Relaxed surfaces of Gd3MgO (Pm-3m)

Miller indices refer to the conventional cell with roughly a = 4.9 Å. A slab's termination, or an adsorbate's site, needn't be the most stable one. Unless it was free, the lattice is the bulk crystal's, which may come from another functional.

A (100) slab (12 Gd, 4 Mg and 4 O atoms, net moment 1.5 μB), relaxed in r2SCAN+rVV10 with the first 10 atoms held:
20
Lattice="4.8559 0 0 0 4.8559 0 0 0 32.5371" pbc="T T F"
Mg 0 0 12.611
Gd 2.428 2.428 12.584
O 2.428 2.428 15.015
Gd 2.428 0 15.06
Gd 0 2.428 15.06
Mg 0 0 17.504
Gd 2.428 2.428 17.478
O 2.428 2.428 19.909
Gd 2.428 0 19.953
Gd 0 2.428 19.953
Gd 2.428 2.428 7.785
Mg 0 0 7.924
O 2.428 2.428 10.092
Gd 2.428 0 10.19
Gd 0 2.428 10.19
Mg 0 0 22.44
Gd 2.428 2.428 22.364
O 2.428 2.428 24.823
Gd 2.428 0 24.859
Gd 0 2.428 24.859

A (221) slab (24 Gd, 8 Mg and 8 O atoms, net moment 1.1 μB), relaxed in r2SCAN+rVV10 with the first 13 atoms held:
40
Lattice="6.8673 0 0 3.4337 10.3724 0 0 0 28.3254" pbc="T T F"
O 6.867 5.762 12.535
Gd 1.717 0.618 12.55
Gd 5.15 0.618 12.55
Mg 3.434 8.111 13.359
Gd 6.867 8.086 13.351
O 3.434 0.008 14.155
Gd 5.15 5.236 14.17
Gd 8.584 5.236 14.17
Gd 3.434 2.332 14.971
Mg 6.867 2.357 14.979
O 3.434 4.626 15.775
Gd 5.15 9.854 15.79
Gd 8.584 9.854 15.79
Gd 5.09 7.686 7.787
Gd 8.644 7.686 7.787
Gd 3.434 4.618 8.373
Mg 6.867 4.71 8.487
Gd 1.691 1.652 9.228
Gd 5.176 1.652 9.228
O 3.434 6.892 9.326
Mg 6.867 9.24 10.176
Gd 3.434 9.168 10.275
O 6.867 1.119 10.875
Gd 5.156 6.329 10.905
Gd 8.579 6.329 10.905
Mg 3.434 3.446 11.657
Gd 6.867 3.441 11.672
Gd 3.434 6.966 16.561
Mg 6.867 6.957 16.573
Gd 1.744 4.108 17.392
Gd 5.124 4.108 17.392
O 3.434 9.295 17.426
Mg 3.434 1.181 18.145
Gd 6.867 1.26 18.366
O 6.867 3.525 18.76
Gd 5.119 8.635 19.102
Gd 8.615 8.635 19.102
Mg 3.434 5.789 19.702
Gd 6.867 5.54 19.979
O 6.867 7.683 20.026

A (111) slab (24 Gd, 8 Mg and 8 O atoms), relaxed in r2SCAN+rVV10 with the first 20 atoms held:
40
Lattice="6.8673 0 0 0 11.9565 0 0 0 25.2086" pbc="T T F"
Gd 0 2.023 10.501
Mg 3.434 2.045 10.516
Gd 1.717 5.035 10.517
Gd 5.15 5.035 10.517
Mg 0 8.023 10.516
Gd 3.434 8.001 10.501
Gd 1.717 11.014 10.517
Gd 5.15 11.014 10.517
O 0 4.013 11.897
O 3.434 9.991 11.897
Mg 0 0.073 13.327
Gd 3.434 0.051 13.312
Gd 1.717 3.063 13.328
Gd 5.15 3.063 13.328
Gd 0 6.029 13.312
Mg 3.434 6.051 13.327
Gd 1.717 9.042 13.328
Gd 5.15 9.042 13.328
O 3.434 2.041 14.708
O 0 8.019 14.708
Gd 3.434 4.059 7.578
Gd 0 10.038 7.578
Gd 1.696 1.059 7.745
Gd 5.172 1.059 7.745
Gd 1.738 7.037 7.745
Gd 5.129 7.037 7.745
Mg 0 4.049 7.757
Mg 3.434 10.027 7.757
O 3.434 5.941 9.116
O 0 11.92 9.116
Mg 0 4.118 16.013
Mg 3.434 10.096 16.013
Gd 1.755 1.13 16.237
Gd 5.113 1.13 16.237
Gd 3.434 4.078 16.177
Gd 1.679 7.108 16.237
Gd 5.188 7.108 16.237
Gd 0 10.057 16.177
O 0 0.101 16.989
O 3.434 6.079 16.989

A (311) slab (42 Gd, 14 Mg and 14 O atoms), relaxed in r2SCAN+rVV10 with the first 22 atoms held:
70
Lattice="11.9565 0 0 4.0679 13.1746 0 0 0 25.6446" pbc="T T F"
O 3.999 2.395 11.348
O 6.033 8.982 11.348
Gd 1.983 1.188 12.085
Mg 7.94 1.174 12.093
Gd 2.977 4.467 12.094
Gd 8.955 4.467 12.094
Gd 4.017 7.775 12.085
Mg 9.974 7.762 12.093
Gd 5.011 11.054 12.094
Gd 10.989 11.054 12.094
O 13.984 6.583 12.813
O 16.018 13.171 12.813
Gd 4.949 2.068 13.559
Gd 10.927 2.068 13.559
Mg 5.968 5.363 13.559
Gd 11.968 5.376 13.551
Gd 6.983 8.656 13.559
Gd 12.961 8.656 13.559
Mg 8.001 11.95 13.559
Gd 14.002 11.963 13.551
O 9.978 4.185 14.278
O 12.012 10.772 14.278
Gd 12.85 5.177 7.843
Gd 14.884 11.764 7.843
Gd 11.862 1.907 7.881
Gd 13.895 8.494 7.881
O 9.818 0.709 8.448
O 11.852 7.296 8.448
Gd 3.049 2.654 9.123
Gd 8.808 2.717 9.055
Gd 9.934 6.019 9.126
Gd 5.083 9.241 9.123
Gd 10.842 9.305 9.055
Gd 11.968 12.607 9.126
Mg 3.889 6.016 9.185
Mg 5.923 12.603 9.185
O 8.049 4.794 9.901
O 10.083 11.382 9.901
Gd 4.938 0.247 10.601
Gd 6.015 3.61 10.624
Mg 11.92 3.607 10.629
Gd 6.972 6.835 10.601
Gd 8.049 10.198 10.624
Mg 13.954 10.194 10.629
Gd 10.836 0.303 10.667
Gd 12.869 6.89 10.667
Mg 1.947 2.966 14.948
Mg 3.981 9.553 14.948
Gd 7.942 2.99 15.026
Gd 8.96 6.261 15.03
Gd 9.975 9.577 15.026
Gd 10.994 12.848 15.03
Gd 2.873 6.284 15.106
Gd 4.907 12.871 15.106
O 5.931 1.77 15.759
O 7.965 8.357 15.759
Mg 9.784 0.606 16.297
Mg 11.818 7.193 16.297
Gd 10.899 3.845 16.409
Gd 12.933 10.432 16.409
Gd 3.915 0.566 16.56
Gd 4.881 3.799 16.617
Gd 5.949 7.154 16.56
Gd 6.915 10.387 16.617
O 4.235 5.857 16.748
O 6.269 12.445 16.748
Mg 7.928 4.707 17.777
Mg 9.962 11.294 17.777
Gd 6.927 1.418 17.865
Gd 8.961 8.005 17.865

A (100) slab (12 Gd, 4 Mg and 4 O atoms, net moment 0.3 μB), relaxed in r2SCAN+rVV10 with the first 10 atoms held:
20
Lattice="4.8559 0 0 0 4.8559 0 0 0 32.5511" pbc="T T F"
Gd 2.428 0 12.629
Gd 0 2.428 12.629
O 2.428 2.428 12.584
Gd 2.428 2.428 15.047
Mg 0 0 15.073
Gd 2.428 0 17.522
Gd 0 2.428 17.522
O 2.428 2.428 17.478
Gd 2.428 2.428 19.941
Mg 0 0 19.967
O 2.428 2.428 7.62
Gd 2.428 0 7.75
Gd 0 2.428 7.75
Gd 2.428 2.428 10.133
Mg 0 0 10.156
Gd 2.428 0 22.433
Gd 0 2.428 22.433
O 2.428 2.428 22.363
Mg 0 0 24.703
Gd 2.428 2.428 24.788

A (310) slab (42 Gd, 14 Mg and 14 O atoms), relaxed in r2SCAN+rVV10:
70
Lattice="9.7876 0 0 0 15.3558 0 0 0 26.129" pbc="T T F"
Mg 4.908 6.103 7.841
Gd 9.77 13.182 7.774
O 2.093 13.373 8.049
Gd 2.834 11.345 8.379
Gd 2.403 3.897 8.512
Gd 7.479 3.874 8.527
Gd 6.928 11.325 8.455
Gd 0.028 9.49 9.084
Mg 0.013 1.519 9.256
Mg 4.951 1.701 9.322
O 2.374 9.263 9.327
O 7.465 9.299 9.339
Gd 4.894 8.995 9.456
Gd 2.538 14.583 9.837
Gd 7.575 6.969 9.85
Gd 7.38 14.6 9.917
Gd 2.337 6.976 9.951
O 2.416 4.651 10.723
O 7.341 4.658 10.717
Gd 4.9 4.751 10.665
Gd 0.001 4.578 10.817
Mg 4.915 12.22 10.876
Mg 9.77 12.265 10.852
Gd 2.5 2.299 11.434
Gd 7.335 2.318 11.486
Gd 2.448 10.026 11.605
Gd 7.381 9.984 11.629
O 2.413 15.339 12.163
Gd 4.888 15.325 12.209
O 7.302 15.339 12.222
Gd 9.779 15.344 12.182
Mg 0.029 7.694 12.346
Mg 4.91 7.685 12.357
Gd 7.389 5.429 13.04
Gd 2.494 5.323 13.09
Gd 7.373 13.035 13.07
Gd 2.48 13.072 13.059
Mg 0.016 3.066 13.771
Mg 4.923 3.057 13.783
O 2.408 10.769 13.907
Gd 4.885 10.763 13.947
Gd 9.782 10.782 13.919
O 7.307 10.769 13.965
Gd 7.341 0.725 14.525
Gd 2.488 0.767 14.5
Gd 2.44 8.433 14.643
Gd 7.394 8.452 14.696
Gd 4.895 6.174 15.311
Mg 4.876 13.843 15.277
Mg 0.022 13.888 15.253
O 2.447 6.094 15.412
O 7.31 6.101 15.406
Gd 0.006 5.999 15.465
Gd 7.23 3.775 16.178
Gd 2.486 11.508 16.211
Gd 2.682 3.782 16.279
Gd 7.432 11.524 16.292
Gd 0 1.757 16.672
O 2.572 1.453 16.79
O 7.267 1.488 16.802
Mg 0.057 9.051 16.807
Mg 4.907 9.232 16.873
Gd 4.922 1.261 17.046
Gd 2.586 6.877 17.603
Gd 7.296 6.853 17.617
Gd 2.034 14.783 17.674
Gd 7.729 14.763 17.75
O 6.987 12.735 18.079
Mg 0.015 4.648 18.289
Gd 4.876 12.926 18.353

A (221) slab (24 Gd, 8 Mg and 8 O atoms, net moment 0.3 μB), relaxed in r2SCAN+rVV10 with the first 15 atoms held:
40
Lattice="6.8673 0 0 3.4337 10.3724 0 0 0 27.5444" pbc="T T F"
Gd 3.434 2.332 11.745
Mg 6.867 2.357 11.754
O 3.434 4.626 12.55
Gd 5.15 9.854 12.565
Gd 8.584 9.854 12.565
Gd 3.434 6.95 13.365
Mg 6.867 6.975 13.374
Gd 1.717 4.099 14.185
Gd 5.15 4.099 14.185
O 3.434 9.243 14.17
Mg 3.434 1.22 14.994
Gd 6.867 1.195 14.985
O 6.867 3.489 15.79
Gd 5.15 8.717 15.805
Gd 8.584 8.717 15.805
Gd 5.198 6.651 7.809
Gd 8.537 6.651 7.809
O 6.867 1.407 8.235
Gd 6.867 3.551 8.375
Mg 3.434 3.696 8.525
Gd 1.739 0.509 9.186
Gd 5.128 0.509 9.186
O 6.867 5.81 9.311
Mg 3.434 8.122 10.213
Gd 6.867 8.051 10.312
O 3.434 0.007 10.891
Gd 5.157 5.218 10.932
Gd 8.578 5.218 10.932
Gd 6.867 5.814 16.568
Mg 3.434 5.824 16.667
Gd 1.676 2.971 17.407
Gd 5.191 2.971 17.407
O 6.867 8.152 17.417
Mg 6.867 0.039 18.175
Gd 3.434 0.124 18.356
O 3.434 2.409 18.822
Gd 5.205 7.533 19.067
Gd 8.529 7.533 19.067
Mg 6.867 4.725 19.749
Gd 3.434 4.3 19.942

A (311) slab (42 Gd, 14 Mg and 14 O atoms), relaxed in r2SCAN+rVV10 with the first 30 atoms held:
70
Lattice="11.9565 0 0 4.0679 13.1746 0 0 0 26.3558" pbc="T T F"
O 8.006 4.794 11.34
O 10.04 11.381 11.34
Gd 4.949 0.279 12.086
Gd 10.927 0.279 12.086
Gd 5.989 3.586 12.077
Mg 11.946 3.573 12.085
Gd 6.983 6.866 12.086
Gd 12.961 6.866 12.086
Gd 8.023 10.174 12.077
Mg 13.98 10.16 12.085
O 3.999 2.395 12.805
O 6.033 8.982 12.805
Gd 1.983 1.188 13.543
Gd 4.017 7.775 13.543
Mg 7.94 1.174 13.551
Gd 2.977 4.467 13.551
Gd 8.955 4.467 13.551
Mg 9.974 7.762 13.551
Gd 5.011 11.054 13.551
Gd 10.989 11.054 13.551
O 13.984 6.583 14.27
O 16.018 13.171 14.27
Gd 4.949 2.068 15.016
Gd 10.927 2.068 15.016
Mg 5.968 5.363 15.016
Gd 11.968 5.376 15.008
Gd 6.983 8.656 15.016
Gd 12.961 8.656 15.016
Mg 8.001 11.95 15.016
Gd 14.002 11.963 15.008
Gd 8.986 0.881 7.805
Gd 11.02 7.468 7.805
Mg 10.048 4.17 7.892
Mg 12.082 10.757 7.892
Gd 12.037 1.77 9.061
Gd 14.071 8.357 9.061
Gd 6.961 5.072 9.242
Gd 12.968 5.083 9.194
Gd 8.995 11.66 9.242
Gd 15.002 11.67 9.194
Mg 6.069 1.751 9.328
Mg 8.103 8.338 9.328
O 10.012 0.637 9.891
O 12.046 7.224 9.891
Gd 3.025 2.602 10.604
Gd 8.997 2.707 10.59
Gd 10.009 5.991 10.595
Gd 5.059 9.189 10.604
Gd 11.031 9.294 10.59
Gd 12.043 12.579 10.595
Mg 3.996 5.96 10.665
Mg 6.03 12.547 10.665
O 9.961 4.207 15.692
O 11.995 10.794 15.692
Mg 2.064 2.92 16.411
Mg 4.097 9.508 16.411
Gd 8.038 2.953 16.458
Gd 9.034 6.228 16.506
Gd 10.072 9.54 16.458
Gd 11.068 12.816 16.506
Gd 2.95 6.282 16.556
Gd 4.984 12.869 16.556
O 6.099 1.754 17.164
O 8.133 8.341 17.164
Gd 4.101 0.555 17.978
Gd 5.083 3.765 17.976
Gd 6.135 7.142 17.978
Gd 7.117 10.353 17.976
O 4.408 5.837 18.133
O 6.442 12.424 18.133
